Relaxed crystal structures

Ga2Ge2O7 (C2/c), relaxed in HSE06:
{"group": "C2/c", "cell": {"a": 7.287, "b": 8.003, "c": 9.868, "beta": 111.61}, "sites": [["Ga", "8f", 0.1754, 0.0738, 0.478], ["Ge", "8f", 0.2409, 0.2491, 0.7952], ["O", "4e", 0, 0.6798, 0.25], ["O", "8f", 0.1055, 0.0864, 0.1057], ["O", "8f", 0.2123, 0.2718, 0.3677], ["O", "8f", 0.2019, 0.428, 0.1006]]}

Zn2V2O7 (C2/c), relaxed in HSE06:
{"group": "C2/c", "cell": {"a": 7.593, "b": 8.292, "c": 10.117, "beta": 111.75}, "sites": [["Zn", "8f", 0.1717, 0.0761, 0.4769], ["V", "8f", 0.2372, 0.2586, 0.7924], ["O", "4e", 0, 0.6793, 0.25], ["O", "8f", 0.1131, 0.0997, 0.1044], ["O", "8f", 0.2244, 0.2674, 0.3621], ["O", "8f", 0.2317, 0.412, 0.12]]}

Al2Sn2O7 (C2/c), relaxed in HSE06:
{"group": "C2/c", "cell": {"a": 7.854, "b": 7.185, "c": 10.419, "beta": 104.96}, "sites": [["Al", "8f", 0.1451, 0.0876, 0.4688], ["Sn", "8f", 0.2371, 0.2877, 0.7734], ["O", "4e", 0, 0.6279, 0.25], ["O", "8f", 0.0932, 0.1202, 0.0632], ["O", "8f", 0.2018, 0.3097, 0.3883], ["O", "8f", 0.2893, 0.4745, 0.1647]]}

SnO2 (P3121), relaxed in HSE06:
{"group": "P3_121", "cell": {"a": 5.502, "c": 6.318}, "sites": [["Sn", "3a", 0.4459, 0, "1/3"], ["O", "6c", 0.3989, 0.3103, 0.2444]]}

Mg2V2O7 (C2/c), relaxed in HSE06:
{"group": "C2/c", "cell": {"a": 7.6, "b": 8.276, "c": 10.115, "beta": 111.69}, "sites": [["Mg", "8f", 0.1714, 0.0754, 0.4775], ["V", "8f", 0.2361, 0.2636, 0.7915], ["O", "4e", 0, 0.6711, 0.25], ["O", "8f", 0.1128, 0.0969, 0.1036], ["O", "8f", 0.2271, 0.2619, 0.3633], ["O", "8f", 0.2348, 0.4077, 0.1222]]}
